Relaxed structures: β-In0.25Ga1.75O3/β-AlGaO3 on β-Al0.25Ga1.75O3(−201)

Each layer is strained to the substrate's lattice, and an alloy is one ordered cell. In a superlattice, the layers' middles were held while the interfaces relaxed.

A superlattice of the two layers (Al12Ga33In3O72), relaxed in r2SCAN:
120
Lattice="14.6675 0 0 0 3.023 0 5.9029 0 28.146" pbc="T T T"
O 3.351 0 0.928
O 12.985 0 0.898
O 5.68 1.512 0.888
O 10.668 1.512 0.938
O 8.191 0 1.163
O 0.854 1.512 1.179
Ga 14.628 0 1.716
Ga 7.31 1.512 1.72
Ga 3.433 0 2.8
Ga 10.769 1.512 2.807
O 9.868 0 3.38
O 2.539 1.512 3.381
O 5.104 0 3.595
O 14.788 0 3.592
O 7.457 1.512 3.591
O 12.437 1.512 3.6
Al 13.114 0 4.538
Al 5.777 1.512 4.536
Al 8.422 0 4.577
Al 1.088 1.512 4.577
O 1.761 0 5.516
O 6.742 0 5.532
O 9.095 1.512 5.516
O 14.076 1.512 5.532
O 11.668 0 5.73
O 4.334 1.512 5.73
Ga 3.433 0 6.285
Ga 10.767 1.512 6.285
Ga 6.874 0 7.401
Ga 14.208 1.512 7.401
O 13.307 0 7.957
O 5.973 1.512 7.957
O 3.565 0 8.154
O 8.546 0 8.17
O 10.899 1.512 8.154
O 15.88 1.512 8.17
Al 11.845 0 9.122
Al 16.553 0 9.11
Al 4.523 1.512 9.113
Al 9.219 1.512 9.11
O 5.184 0 10.094
O 10.174 0 10.085
O 2.857 1.512 10.054
O 12.508 1.512 10.071
O 15.107 0 10.32
O 7.763 1.512 10.293
Ga 14.173 1.512 10.832
Ga 6.865 0 10.865
Ga 10.316 0 11.948
Ga 3.155 1.512 11.889
O 16.957 0 12.44
O 9.438 1.512 12.498
O 7.004 0 12.729
O 14.161 1.512 12.694
O 11.906 0 12.826
O 4.739 1.512 12.779
Al 5.361 0 13.738
In 15.323 0 13.743
Ga 7.996 1.512 13.744
Al 12.53 1.512 13.777
O 6.264 1.512 14.717
O 8.623 0 14.805
O 13.418 0 14.805
O 3.937 0 14.957
O 11.12 1.512 14.982
O 16.035 1.512 14.973
Ga 10.286 0 15.602
Ga 17.746 1.512 15.571
Ga 6.559 1.512 16.553
Ga 13.697 0 16.653
O 5.718 0 17.145
O 12.86 1.512 17.249
O 8.152 1.512 17.434
O 17.701 1.512 17.42
O 10.481 0 17.456
O 15.306 0 17.518
In 4.118 0 18.512
Ga 8.752 0 18.487
Ga 11.423 1.512 18.491
Ga 15.94 1.512 18.53
O 9.697 1.512 19.496
O 12.024 0 19.577
O 16.875 0 19.589
O 7.291 0 19.76
O 4.77 1.512 19.773
O 14.496 1.512 19.811
Ga 13.664 0 20.416
Ga 6.465 1.512 20.399
Ga 9.972 1.512 21.335
Ga 17.113 0 21.441
O 9.123 0 21.934
O 16.278 1.512 22.055
O 6.446 1.512 22.246
O 11.556 1.512 22.244
O 13.889 0 22.276
O 18.718 0 22.331
In 7.546 0 23.348
Ga 12.168 0 23.296
Ga 14.842 1.512 23.333
Ga 19.352 1.512 23.341
O 5.632 0 24.419
O 15.461 0 24.376
O 13.103 1.512 24.364
O 10.713 0 24.564
O 8.223 1.512 24.596
O 17.925 1.512 24.631
Ga 17.088 0 25.222
Ga 9.917 1.512 25.235
Ga 13.225 1.512 26.238
Ga 5.845 0 26.279
O 12.348 0 26.847
O 19.655 1.512 26.89
O 14.889 1.512 27.032
O 7.518 0 27.073
O 17.305 0 27.086
O 10.016 1.512 27.092
Al 10.926 0 28.09
Ga 15.562 0 28.058
Ga 8.221 1.512 28.051
Al 18.233 1.512 28.091
